Relaxed structures: Fm-3m Mg2Si(111) on P-3m1 La2O3(0001)

3 cells of Mg2Si(111) on 4 of La2O3(0001), with [11-2] along [11-20]; the film is strained by +1.4% and +1.4% in the plane and −0.5% along its normal. The learned potential PET-MAD placed the film on the substrate, for up to three pairs of terminations. DFT then relaxed up to 6 Å on each side of the interface, with the rest of the substrate held and the rest of the film rigid, and the same atoms of each slab alone.

The strained slab of Fm-3m Mg2Si(111) alone (42 Mg and 21 Si atoms), relaxed in r2SCAN+rVV10:
63
Lattice="7.8482 0 0 -3.9241 6.7967 0 0 0 38.4" pbc="T T F"
Mg 4.576 1.134 7.63
Mg 0.652 3.397 7.627
Mg 4.576 5.664 7.629
Si 7.191 1.131 8.273
Si 3.267 3.398 8.274
Si -0.656 5.662 8.274
Mg 1.959 1.132 9.261
Mg 5.884 3.398 9.262
Mg 1.959 5.662 9.262
Mg 7.192 1.131 11.039
Mg 3.268 3.397 11.038
Mg -0.656 5.663 11.039
Si 1.96 1.132 11.965
Si 5.884 3.397 11.965
Si 1.959 5.663 11.965
Mg 4.575 1.131 12.845
Mg 0.651 3.397 12.845
Mg 4.575 5.663 12.845
Mg 1.959 1.132 14.671
Mg 5.883 3.398 14.671
Mg 1.959 5.663 14.671
Si 4.576 1.131 15.573
Si 0.652 3.397 15.573
Si 4.576 5.663 15.573
Mg 7.191 1.131 16.476
Mg 3.267 3.397 16.476
Mg -0.657 5.663 16.476
Mg 4.575 1.132 18.302
Mg 0.651 3.398 18.302
Mg 4.575 5.663 18.302
Si 7.192 1.131 19.204
Si 3.268 3.397 19.204
Si -0.656 5.663 19.204
Mg 1.959 1.131 20.108
Mg 5.883 3.397 20.108
Mg 1.959 5.663 20.108
Mg 7.192 1.132 21.934
Mg 3.268 3.398 21.934
Mg -0.657 5.663 21.934
Si 1.96 1.131 22.836
Si 5.884 3.397 22.836
Si 1.96 5.663 22.836
Mg 4.575 1.131 23.739
Mg 0.651 3.397 23.739
Mg 4.575 5.663 23.739
Mg 1.959 1.132 25.566
Mg 5.883 3.398 25.566
Mg 1.959 5.663 25.566
Si 4.576 1.132 26.448
Si 0.652 3.398 26.448
Si 4.576 5.663 26.448
Mg 7.191 1.131 27.372
Mg 3.267 3.397 27.372
Mg -0.657 5.663 27.372
Mg 4.574 1.13 29.15
Mg 0.65 3.396 29.15
Mg 4.574 5.661 29.15
Si 7.188 1.128 30.132
Si 3.264 3.394 30.132
Si -0.66 5.66 30.132
Mg 1.954 1.13 30.773
Mg 5.878 3.396 30.773
Mg 1.954 5.661 30.773
